Relaxed structures from a DFT study of interstitial He at the intrinsic stacking fault on (111) in Si (Fd-3m)

They can include metastable forms, forms that only their symmetry keeps from distorting, and reference structures, such as a clean host or a free molecule. Many lattices were held, and may come from another functional. Learned potentials proposed many of the starting structures, and made any amorphous part.

A periodic cell with the fault and a point defect at one site (1 He and 192 Si atoms), relaxed in r2SCAN:
193
Lattice="11.54 -6.6626 0 0 13.3252 0 0 0 25.1684" pbc="T T T"
Si 5.77 -3.332 2.333
Si 9.617 -3.332 2.334
Si 0 0 2.334
Si 3.847 0 2.334
Si 7.694 -0.001 2.333
Si 1.923 3.331 2.334
Si 5.769 3.331 2.333
Si 9.617 3.332 2.333
Si 0 6.662 2.334
Si 3.846 6.662 2.333
Si 7.693 6.662 2.334
Si 1.923 9.994 2.333
Si 7.694 -4.442 3.119
Si 1.923 -1.11 3.119
Si 5.77 -1.111 3.118
Si 9.617 -1.111 3.119
Si 0 2.221 3.121
Si 3.846 2.221 3.119
Si 7.694 2.221 3.116
Si 1.923 5.552 3.119
Si 5.77 5.552 3.118
Si 9.617 5.552 3.119
Si 0 8.884 3.118
Si 3.847 8.883 3.116
Si 7.693 -4.442 5.475
Si 1.923 -1.11 5.475
Si 5.77 -1.111 5.473
Si 9.617 -1.111 5.475
Si -0.001 2.221 5.476
Si 3.845 2.22 5.475
Si 7.693 2.221 5.47
Si 1.922 5.552 5.475
Si 5.769 5.552 5.474
Si 9.616 5.553 5.475
Si 0 8.884 5.473
Si 3.846 8.883 5.47
Si 9.616 -5.552 6.261
Si 3.847 -2.222 6.255
Si 7.694 -2.221 6.259
Si 1.923 1.11 6.261
Si 5.771 1.111 6.255
Si 9.616 1.111 6.255
Si 0 4.441 6.261
Si 3.846 4.441 6.259
Si 7.693 4.441 6.256
Si 1.924 7.774 6.256
Si 5.769 7.773 6.256
Si 0 11.105 6.259
Si 9.615 -5.552 8.616
Si 7.693 -2.221 8.613
Si 11.539 -2.221 8.616
Si 1.922 1.111 8.616
Si 5.772 1.111 8.608
Si 9.614 1.113 8.608
Si 3.844 4.441 8.614
Si 7.691 4.439 8.609
Si 11.539 4.443 8.613
Si 1.924 7.776 8.608
Si 5.766 7.773 8.609
Si 3.847 11.102 8.608
Si 11.539 -6.663 9.407
Si 5.77 -3.332 9.4
Si 9.615 -3.331 9.407
Si 3.85 -0.002 9.392
Si 7.694 0 9.401
Si 1.923 3.332 9.408
Si 5.768 3.33 9.401
Si 9.615 3.332 9.401
Si -0.001 6.668 9.392
Si 3.844 6.663 9.401
Si 7.688 6.66 9.393
Si 1.923 9.995 9.401
Si 9.616 -3.33 11.781
Si -0.001 0 11.781
Si 3.866 -0.01 11.761
Si 7.696 0.001 11.773
Si 1.923 3.332 11.781
Si 5.768 3.329 11.773
Si 9.614 3.335 11.773
Si -0.001 6.686 11.761
Si 3.842 6.664 11.773
Si 7.673 6.652 11.762
Si 1.924 9.998 11.773
Si 5.771 9.992 11.773
Si 7.691 -2.22 12.566
Si 11.539 -2.181 12.56
Si 1.956 1.091 12.56
Si 5.775 1.11 12.566
Si 9.614 1.116 12.566
Si 3.847 4.443 12.566
Si 7.688 4.439 12.566
Si 11.539 4.441 12.566
Si 1.923 7.779 12.566
Si 5.763 7.772 12.566
Si 9.582 7.755 12.56
Si 3.849 11.101 12.566
He 0 2.223 13.759
Si 3.85 -2.224 14.939
Si 7.691 -2.219 14.938
Si 1.955 1.092 14.946
Si 5.775 1.11 14.939
Si 9.615 1.116 14.939
Si 3.847 4.443 14.939
Si 7.689 4.439 14.939
Si -0.001 4.481 14.946
Si 1.924 7.779 14.939
Si 5.764 7.772 14.939
Si 9.583 7.755 14.947
Si -0.001 11.104 14.938
Si 5.771 -3.333 15.728
Si 9.615 -3.33 15.722
Si -0.001 0 15.722
Si 3.865 -0.01 15.74
Si 7.696 0.001 15.728
Si 1.923 3.333 15.722
Si 5.768 3.329 15.728
Si 9.614 3.335 15.728
Si -0.001 6.686 15.74
Si 3.843 6.664 15.728
Si 7.673 6.652 15.74
Si 1.924 9.998 15.728
Si 5.77 -3.332 18.082
Si 9.616 -3.331 18.077
Si 0 0 18.077
Si 3.851 -0.002 18.091
Si 7.694 0.001 18.082
Si 1.923 3.332 18.077
Si 5.769 3.331 18.082
Si 9.616 3.332 18.082
Si 0 6.669 18.091
Si 3.845 6.663 18.082
Si 7.688 6.66 18.091
Si 1.924 9.995 18.082
Si 7.694 -4.441 18.866
Si 1.923 -1.109 18.866
Si 5.774 -1.112 18.871
Si 9.617 -1.111 18.866
Si 0 2.221 18.863
Si 3.846 2.222 18.866
Si 7.693 2.221 18.867
Si 1.923 5.552 18.866
Si 5.766 5.55 18.871
Si 9.617 5.553 18.866
Si 0 8.889 18.871
Si 3.846 8.884 18.867
Si 7.694 -4.442 21.222
Si 1.923 -1.11 21.222
Si 5.772 -1.112 21.225
Si 9.617 -1.111 21.222
Si 0 2.221 21.219
Si 3.847 2.221 21.222
Si 7.693 2.221 21.222
Si 1.923 5.552 21.222
Si 5.768 5.551 21.225
Si 9.617 5.553 21.222
Si 0 8.886 21.225
Si 3.847 8.883 21.222
Si 9.618 -5.552 22.006
Si 3.847 -2.221 22.007
Si 7.695 -2.222 22.009
Si 1.923 1.111 22.006
Si 5.77 1.11 22.007
Si 9.617 1.111 22.007
Si 0 4.441 22.006
Si 3.845 4.441 22.009
Si 7.694 4.442 22.007
Si 1.924 7.773 22.007
Si 5.77 7.773 22.007
Si 0 11.106 22.009
Si 9.617 -5.552 24.362
Si 3.847 -2.221 24.362
Si 7.695 -2.222 24.363
Si 1.923 1.11 24.362
Si 5.77 1.11 24.362
Si 9.617 1.11 24.362
Si 0 4.441 24.362
Si 3.846 4.441 24.363
Si 7.694 4.442 24.362
Si 1.924 7.773 24.362
Si 5.771 7.773 24.362
Si 0 11.105 24.363
Si 5.771 -3.331 25.146
Si 9.618 -3.332 25.148
Si 0 0.001 25.148
Si 3.847 0 25.147
Si 7.694 0 25.146
Si 1.923 3.331 25.148
Si 5.77 3.331 25.146
Si 9.617 3.331 25.146
Si 0.001 6.662 25.147
Si 3.847 6.662 25.147
Si 7.694 6.663 25.147
Si 1.924 9.994 25.146

A periodic cell with the fault and a point defect at one site (1 He and 192 Si atoms), relaxed in r2SCAN:
193
Lattice="11.54 -6.6626 0 0 13.3252 0 0 0 25.1684" pbc="T T T"
Si 5.77 -3.332 2.33
Si 9.616 -3.332 2.33
Si 3.847 -0.006 2.324
Si 7.694 -0.001 2.332
Si 1.918 3.334 2.324
Si 5.775 3.334 2.324
Si 9.618 3.331 2.33
Si -0.001 6.662 2.33
Si 3.846 6.663 2.331
Si 7.695 6.663 2.331
Si 1.923 9.992 2.33
Si 0 13.324 2.331
Si 7.694 -4.442 3.117
Si 11.539 -4.443 3.115
Si 5.771 -1.112 3.115
Si 9.617 -1.111 3.117
Si 3.847 2.221 3.085
Si 7.695 2.221 3.115
Si 1.923 5.553 3.115
Si 5.771 5.554 3.115
Si 9.617 5.551 3.117
Si 0 8.882 3.116
Si 3.847 8.883 3.117
Si 1.923 12.212 3.115
Si 3.846 2.222 5.425
Si 7.693 -4.442 5.473
Si 11.536 -4.443 5.471
Si 5.772 -1.112 5.47
Si 9.619 -1.112 5.473
Si 7.697 2.22 5.47
Si 1.921 5.557 5.47
Si 5.77 5.557 5.47
Si 9.614 5.551 5.474
Si -0.001 8.883 5.473
Si 3.846 8.886 5.473
Si 1.92 12.213 5.47
Si 5.778 1.107 6.25
Si 3.846 4.453 6.25
Si 3.846 -2.218 6.258
Si 7.695 -2.222 6.257
Si 1.915 1.106 6.25
Si 9.619 1.109 6.257
Si 0.002 4.441 6.259
Si 7.691 4.441 6.259
Si 11.538 4.44 6.257
Si 1.923 7.776 6.257
Si 5.77 7.777 6.257
Si 9.615 7.772 6.257
He 3.846 2.223 7.824
Si 7.696 -2.227 8.612
Si 11.536 -2.219 8.614
Si 1.884 1.089 8.627
Si 5.806 1.089 8.627
Si 9.622 1.11 8.612
Si 7.694 4.444 8.615
Si 11.534 4.437 8.612
Si 3.844 4.486 8.627
Si 1.919 7.78 8.612
Si 5.772 7.78 8.612
Si 9.608 7.773 8.612
Si 3.845 11.102 8.614
Si 5.771 -3.328 9.403
Si 9.617 -3.334 9.404
Si 3.845 -0.008 9.408
Si 7.716 -0.014 9.412
Si 1.914 3.337 9.409
Si 5.776 3.337 9.409
Si 9.615 3.328 9.403
Si 11.514 6.649 9.412
Si 0.002 6.664 9.403
Si 3.845 6.692 9.412
Si 7.689 6.664 9.403
Si 1.92 9.997 9.403
Si 5.769 -3.33 11.776
Si 9.616 -3.332 11.776
Si 3.846 -0.003 11.778
Si 7.696 -0.002 11.782
Si 1.92 3.335 11.778
Si 5.772 3.334 11.778
Si 9.616 3.331 11.776
Si 0 6.664 11.776
Si 3.846 6.668 11.782
Si 7.692 6.663 11.776
Si 11.535 6.661 11.782
Si 1.922 9.995 11.776
Si 9.614 -5.551 12.571
Si 7.693 -2.223 12.57
Si 11.538 -2.219 12.57
Si 1.922 1.111 12.566
Si 5.77 1.111 12.566
Si 9.617 1.111 12.57
Si 3.846 4.443 12.566
Si 7.694 4.443 12.57
Si 11.538 4.44 12.57
Si 1.921 7.775 12.57
Si 5.771 7.775 12.57
Si 3.845 11.103 12.57
Si 9.615 -5.552 14.942
Si 7.692 -2.222 14.941
Si 11.538 -2.22 14.941
Si 1.922 1.111 14.938
Si 5.769 1.11 14.938
Si 9.616 1.111 14.941
Si 3.846 4.442 14.938
Si 7.694 4.442 14.941
Si 1.922 7.774 14.941
Si 5.77 7.774 14.941
Si -0.001 11.104 14.941
Si 3.846 11.103 14.941
Si 5.769 -3.331 15.73
Si 9.616 -3.331 15.73
Si 0 0.001 15.728
Si 3.846 0 15.727
Si 7.693 0 15.727
Si 1.923 3.332 15.727
Si 5.77 3.331 15.727
Si 9.617 3.331 15.73
Si -0.001 6.664 15.73
Si 3.846 6.663 15.727
Si 7.693 6.663 15.73
Si 1.922 9.994 15.73
Si 5.77 -3.332 18.082
Si 9.616 -3.332 18.082
Si 0 0 18.081
Si 3.846 -0.001 18.081
Si 7.693 -0.001 18.081
Si 1.923 3.331 18.081
Si 5.77 3.33 18.081
Si 9.616 3.331 18.083
Si 0 6.662 18.082
Si 3.847 6.662 18.081
Si 7.693 6.662 18.083
Si 1.923 9.993 18.083
Si 7.693 -4.442 18.866
Si 1.923 -1.111 18.865
Si 5.77 -1.111 18.865
Si 9.616 -1.11 18.865
Si 0 2.221 18.865
Si 3.847 2.22 18.865
Si 7.693 2.22 18.865
Si 1.924 5.552 18.865
Si 5.77 5.551 18.865
Si 9.617 5.552 18.865
Si 0 8.883 18.866
Si 3.847 8.882 18.865
Si 7.694 -4.443 21.221
Si 5.77 -1.112 21.22
Si 9.616 -1.111 21.22
Si 0 2.22 21.22
Si 3.847 2.219 21.22
Si 7.693 2.22 21.22
Si 1.924 5.55 21.22
Si 5.771 5.551 21.22
Si 9.618 5.551 21.22
Si 0.001 8.882 21.221
Si 3.847 8.881 21.219
Si 1.924 12.213 21.22
Si 9.617 -5.553 22.005
Si 7.693 -2.222 22.005
Si 1.924 1.109 22.004
Si 5.771 1.109 22.005
Si 9.617 1.11 22.005
Si 0 4.441 22.003
Si 3.847 4.44 22.005
Si 7.695 4.441 22.003
Si 1.924 7.771 22.005
Si 5.771 7.772 22.005
Si 0.001 11.103 22.005
Si 3.847 11.102 22.003
Si 9.618 -5.553 24.36
Si 7.694 -2.222 24.36
Si 11.539 -2.221 24.357
Si 1.923 1.108 24.359
Si 5.771 1.109 24.359
Si 9.617 1.109 24.359
Si 3.847 4.441 24.36
Si 7.696 4.442 24.357
Si 1.924 7.77 24.359
Si 5.771 7.772 24.36
Si 0.001 11.102 24.359
Si 3.847 11.101 24.357
Si 5.771 -3.333 25.144
Si 9.617 -3.332 25.144
Si 3.848 -0.005 25.14
Si 7.694 -0.001 25.145
Si 1.921 3.331 25.139
Si 5.774 3.332 25.14
Si 9.618 3.33 25.144
Si 0 6.661 25.143
Si 3.848 6.662 25.145
Si 7.695 6.662 25.144
Si 1.925 9.991 25.143
Si 0.001 13.323 25.145

A periodic cell with the fault and a point defect at one site (1 He and 192 Si atoms), relaxed in r2SCAN:
193
Lattice="11.54 -6.6626 0 0 13.3252 0 0 0 25.1684" pbc="T T T"
Si 5.77 -3.332 2.334
Si 9.616 -3.333 2.334
Si 3.846 -0.004 2.338
Si 7.697 -0.003 2.342
Si 1.92 3.333 2.338
Si 5.772 3.332 2.338
Si 9.616 3.33 2.334
Si -0.001 6.663 2.335
Si 3.846 6.667 2.342
Si 7.692 6.662 2.334
Si 11.536 6.659 2.343
Si 1.922 9.993 2.335
Si 7.693 -4.442 3.119
Si 11.538 -4.443 3.122
Si 5.771 -1.112 3.122
Si 9.619 -1.113 3.123
Si 3.846 2.22 3.117
Si 7.695 2.22 3.122
Si 9.613 5.55 3.123
Si 1.922 5.553 3.122
Si 5.77 5.553 3.121
Si 0 8.883 3.12
Si 3.846 8.887 3.123
Si 1.923 12.213 3.123
Si 7.693 -4.442 5.475
Si 1.922 -1.111 5.477
Si 5.77 -1.111 5.477
Si 9.618 -1.112 5.478
Si 0 2.22 5.477
Si 3.846 2.221 5.473
Si 7.694 2.22 5.476
Si 1.923 5.553 5.477
Si 5.769 5.552 5.476
Si 9.615 5.551 5.478
Si 0 8.883 5.475
Si 3.846 8.885 5.478
Si 9.616 -5.552 6.259
Si 3.846 -2.22 6.261
Si 7.694 -2.221 6.26
Si 1.924 1.11 6.26
Si 5.77 1.111 6.259
Si 9.617 1.11 6.26
Si 0.001 4.441 6.261
Si 3.847 4.441 6.259
Si 7.692 4.441 6.261
Si 1.923 7.774 6.26
Si 5.77 7.773 6.259
Si -0.001 11.104 6.26
Si 9.617 -5.552 8.613
Si 3.846 -2.221 8.614
Si 7.693 -2.221 8.613
Si 1.924 1.111 8.613
Si 5.769 1.111 8.613
Si 9.616 1.111 8.613
Si 0 4.442 8.614
Si 3.846 4.442 8.613
Si 7.692 4.442 8.614
Si 1.923 7.773 8.613
Si 5.769 7.773 8.613
Si -0.001 11.105 8.613
Si 5.77 -3.332 9.401
Si 9.616 -3.331 9.401
Si 0 0 9.401
Si 3.847 0 9.403
Si 7.693 0 9.401
Si 1.923 3.332 9.402
Si 5.77 3.332 9.402
Si 9.616 3.332 9.401
Si -0.001 6.663 9.401
Si 3.846 6.663 9.401
Si 7.693 6.663 9.4
Si 1.923 9.994 9.401
Si 5.77 -3.332 11.772
Si 9.616 -3.331 11.773
Si 0 0.001 11.773
Si 3.847 0 11.774
Si 7.693 0.001 11.773
Si 1.923 3.332 11.774
Si 5.77 3.332 11.773
Si 9.617 3.332 11.773
Si -0.001 6.664 11.772
Si 3.846 6.663 11.773
Si 7.694 6.664 11.772
Si 1.923 9.994 11.773
Si 9.617 -5.551 12.565
Si 3.846 -2.222 12.563
Si 7.692 -2.22 12.564
Si 11.538 -2.22 12.563
Si 1.923 1.111 12.565
Si 5.77 1.111 12.565
Si 9.616 1.111 12.565
Si 3.846 4.442 12.565
Si 7.694 4.443 12.563
Si 1.923 7.773 12.564
Si 5.77 7.772 12.564
Si 0 11.105 12.564
Si 9.616 -5.551 14.936
Si 7.692 -2.22 14.936
Si 11.538 -2.219 14.934
Si 1.922 1.111 14.937
Si 5.77 1.111 14.937
Si 9.616 1.112 14.936
Si 3.846 4.443 14.936
Si 7.695 4.443 14.934
Si 1.923 7.773 14.936
Si 5.769 7.773 14.936
Si 0 11.105 14.936
Si 3.847 11.103 14.934
Si 5.77 -3.332 15.724
Si 9.616 -3.33 15.724
Si -0.001 0.001 15.725
Si 3.847 -0.002 15.721
Si 7.694 0 15.725
Si 1.921 3.333 15.721
Si 5.772 3.334 15.72
Si 9.617 3.333 15.724
Si -0.001 6.664 15.724
Si 3.846 6.664 15.725
Si 7.693 6.664 15.724
Si 1.923 9.994 15.724
Si 5.769 -3.332 18.078
Si 9.615 -3.331 18.078
Si 3.846 -0.006 18.072
Si 7.694 0 18.079
Si 11.539 0 18.078
Si 1.917 3.334 18.073
Si 5.775 3.334 18.072
Si 9.617 3.332 18.078
Si 3.846 6.664 18.079
Si 7.693 6.663 18.078
Si 11.539 6.662 18.079
Si 1.923 9.993 18.078
Si 3.846 2.221 18.833
Si 7.693 -4.442 18.863
Si 11.537 -4.442 18.862
Si 5.771 -1.111 18.862
Si 9.617 -1.111 18.864
Si 7.695 2.221 18.862
Si 1.922 5.554 18.862
Si 5.77 5.554 18.862
Si 9.615 5.552 18.864
Si 0 8.884 18.863
Si 3.847 8.884 18.864
Si 1.922 12.214 18.862
Si 7.693 -4.442 21.219
Si 11.536 -4.444 21.218
Si 5.772 -1.113 21.217
Si 9.618 -1.112 21.22
Si 3.846 2.22 21.173
Si 7.697 2.219 21.217
Si 1.922 5.556 21.218
Si 5.769 5.555 21.218
Si 9.614 5.55 21.22
Si 0 8.883 21.219
Si 3.846 8.886 21.22
Si 1.92 12.212 21.217
Si 3.846 -2.219 22.006
Si 7.695 -2.222 22.004
Si 1.915 1.105 21.999
Si 5.778 1.105 21.998
Si 9.619 1.109 22.004
Si 0.001 4.44 22.006
Si 7.691 4.44 22.005
Si 11.537 4.44 22.004
Si 3.846 4.451 22
Si 1.923 7.776 22.004
Si 5.77 7.775 22.004
Si 9.613 7.771 22.004
He 3.845 2.218 23.579
Si 7.697 -2.227 24.36
Si 11.536 -2.22 24.363
Si 1.885 1.087 24.377
Si 5.806 1.087 24.377
Si 9.623 1.109 24.36
Si 7.696 4.442 24.362
Si 11.535 4.434 24.36
Si 3.846 4.484 24.377
Si 1.92 7.779 24.36
Si 5.773 7.779 24.36
Si 9.61 7.771 24.361
Si 3.846 11.1 24.363
Si 5.772 -3.329 25.147
Si 9.616 -3.335 25.147
Si 9.615 3.327 25.147
Si 0.003 6.663 25.147
Si 7.69 6.662 25.147
Si 1.92 9.996 25.147
Si 3.846 -0.011 25.155
Si 7.718 -0.015 25.157
Si 1.914 3.335 25.153
Si 5.778 3.335 25.153
Si 11.515 6.646 25.157
Si 3.847 6.691 25.156

A periodic cell with the fault and a point defect at one site (1 He and 192 Si atoms), relaxed in r2SCAN:
193
Lattice="11.54 -6.6626 0 0 13.3252 0 0 0 25.1684" pbc="T T T"
Si 5.77 -3.33 2.333
Si 9.617 -3.33 2.333
Si 0.001 0.002 2.332
Si 3.847 0.001 2.334
Si 7.692 0.002 2.332
Si 1.924 3.332 2.334
Si 5.769 3.332 2.333
Si 9.616 3.332 2.334
Si 0 6.663 2.334
Si 3.847 6.662 2.331
Si 7.693 6.663 2.333
Si 1.924 9.995 2.333
Si 7.694 -4.441 3.117
Si 1.924 -1.109 3.119
Si 5.77 -1.109 3.118
Si 9.615 -1.108 3.115
Si 0.001 2.222 3.119
Si 3.847 2.222 3.121
Si 7.693 2.222 3.118
Si 1.924 5.553 3.118
Si 5.77 5.553 3.118
Si 9.619 5.554 3.115
Si 0 8.885 3.118
Si 3.847 8.882 3.115
Si 7.693 -4.442 5.473
Si 1.923 -1.11 5.474
Si 5.77 -1.11 5.474
Si 9.612 -1.108 5.47
Si 0 2.221 5.474
Si 3.846 2.221 5.477
Si 7.692 2.221 5.474
Si 1.923 5.552 5.474
Si 5.769 5.552 5.474
Si 9.62 5.555 5.469
Si 0 8.884 5.473
Si 3.847 8.879 5.469
Si 11.535 -2.218 6.249
Si 7.698 4.445 6.249
Si 3.847 11.099 6.249
Si 9.617 -5.551 6.258
Si 7.692 -2.221 6.258
Si 1.923 1.111 6.263
Si 5.769 1.111 6.263
Si 9.616 1.112 6.258
Si 3.846 4.442 6.263
Si 1.923 7.773 6.258
Si 5.771 7.773 6.258
Si 0.001 11.104 6.258
Si 9.617 -5.55 8.612
Si 7.689 -2.222 8.612
Si 11.52 -2.21 8.6
Si 1.921 1.109 8.619
Si 5.77 1.109 8.618
Si 9.614 1.113 8.613
Si 3.845 4.443 8.619
Si 7.711 4.452 8.6
Si 1.92 7.77 8.612
Si 5.771 7.769 8.612
Si 0.002 11.104 8.613
Si 3.846 11.081 8.6
Si 9.611 -3.331 9.402
Si 3.846 -0.039 9.394
Si 7.694 -0.001 9.403
Si 11.535 0.004 9.402
Si 1.889 3.35 9.394
Si 5.802 3.35 9.393
Si 9.621 3.333 9.402
Si 3.846 6.664 9.402
Si 7.697 6.666 9.402
Si 11.538 6.661 9.403
Si 1.921 9.988 9.402
Si 5.771 9.988 9.401
He 3.847 2.221 10.579
Si 9.61 -3.331 11.775
Si 3.845 -0.039 11.78
Si 7.693 -0.002 11.775
Si 11.535 0.003 11.775
Si 9.621 3.332 11.775
Si 1.888 3.35 11.781
Si 5.802 3.35 11.78
Si 3.845 6.664 11.774
Si 7.696 6.666 11.774
Si 11.538 6.66 11.775
Si 1.921 9.988 11.775
Si 5.77 9.988 11.774
Si 9.617 -5.55 12.568
Si 7.689 -2.222 12.568
Si 11.518 -2.21 12.579
Si 1.921 1.11 12.559
Si 5.769 1.11 12.559
Si 9.614 1.113 12.568
Si 3.845 4.442 12.559
Si 7.711 4.452 12.579
Si 1.92 7.769 12.568
Si 5.771 7.77 12.567
Si 0.002 11.103 12.568
Si 3.846 11.081 12.579
Si 9.617 -5.552 14.94
Si 7.691 -2.221 14.94
Si 11.534 -2.219 14.948
Si 1.922 1.11 14.933
Si 5.769 1.11 14.933
Si 9.615 1.111 14.94
Si 3.846 4.442 14.932
Si 7.697 4.444 14.948
Si 1.921 7.772 14.94
Si 5.77 7.772 14.939
Si 0 11.103 14.94
Si 3.846 11.098 14.947
Si 9.613 -3.332 15.732
Si 0.001 0 15.727
Si 3.846 0 15.724
Si 7.691 0 15.727
Si 11.538 0.002 15.732
Si 1.923 3.331 15.724
Si 5.769 3.331 15.724
Si 9.619 3.33 15.732
Si 3.846 6.661 15.726
Si 7.694 6.665 15.732
Si 1.921 9.991 15.732
Si 5.771 9.991 15.732
Si 5.77 -3.332 18.084
Si 9.614 -3.332 18.085
Si -0.001 -0.001 18.081
Si 3.846 0 18.078
Si 7.692 0 18.081
Si 11.539 0.001 18.085
Si 1.922 3.33 18.078
Si 5.769 3.33 18.078
Si 9.617 3.33 18.085
Si 3.846 6.662 18.081
Si 7.693 6.663 18.085
Si 1.921 9.992 18.085
Si 7.692 -4.442 18.871
Si 1.923 -1.111 18.865
Si 5.769 -1.11 18.865
Si 9.615 -1.111 18.867
Si 0 2.22 18.866
Si 3.846 2.221 18.863
Si 7.692 2.221 18.866
Si 1.923 5.551 18.865
Si 5.769 5.551 18.865
Si 9.616 5.552 18.867
Si -0.001 8.883 18.871
Si 3.846 8.882 18.867
Si 7.693 -4.442 21.225
Si 1.923 -1.11 21.221
Si 5.769 -1.11 21.221
Si 9.616 -1.11 21.222
Si 0 2.221 21.221
Si 3.846 2.221 21.219
Si 7.693 2.221 21.221
Si 1.923 5.552 21.221
Si 5.769 5.552 21.22
Si 9.617 5.553 21.222
Si -0.001 8.883 21.225
Si 3.846 8.883 21.222
Si 9.617 -5.552 22.007
Si 3.846 -2.221 22.006
Si 7.693 -2.22 22.007
Si 1.924 1.111 22.005
Si 5.769 1.111 22.005
Si 9.616 1.111 22.008
Si 0 4.442 22.006
Si 3.846 4.441 22.005
Si 7.693 4.442 22.006
Si 1.923 7.772 22.007
Si 5.769 7.772 22.006
Si 0 11.105 22.007
Si 9.617 -5.551 24.362
Si 3.847 -2.22 24.361
Si 7.693 -2.22 24.362
Si 1.924 1.111 24.361
Si 5.769 1.111 24.361
Si 9.616 1.111 24.363
Si 0 4.443 24.362
Si 3.847 4.442 24.36
Si 7.693 4.442 24.361
Si 1.923 7.774 24.362
Si 5.77 7.773 24.361
Si 0 11.105 24.362
Si 5.77 -3.331 25.146
Si 9.617 -3.33 25.147
Si 0.001 0.002 25.146
Si 3.847 0.001 25.146
Si 7.693 0.001 25.146
Si 1.924 3.332 25.146
Si 5.77 3.332 25.146
Si 9.616 3.333 25.147
Si 0 6.663 25.147
Si 3.847 6.662 25.145
Si 7.693 6.663 25.146
Si 1.923 9.995 25.146
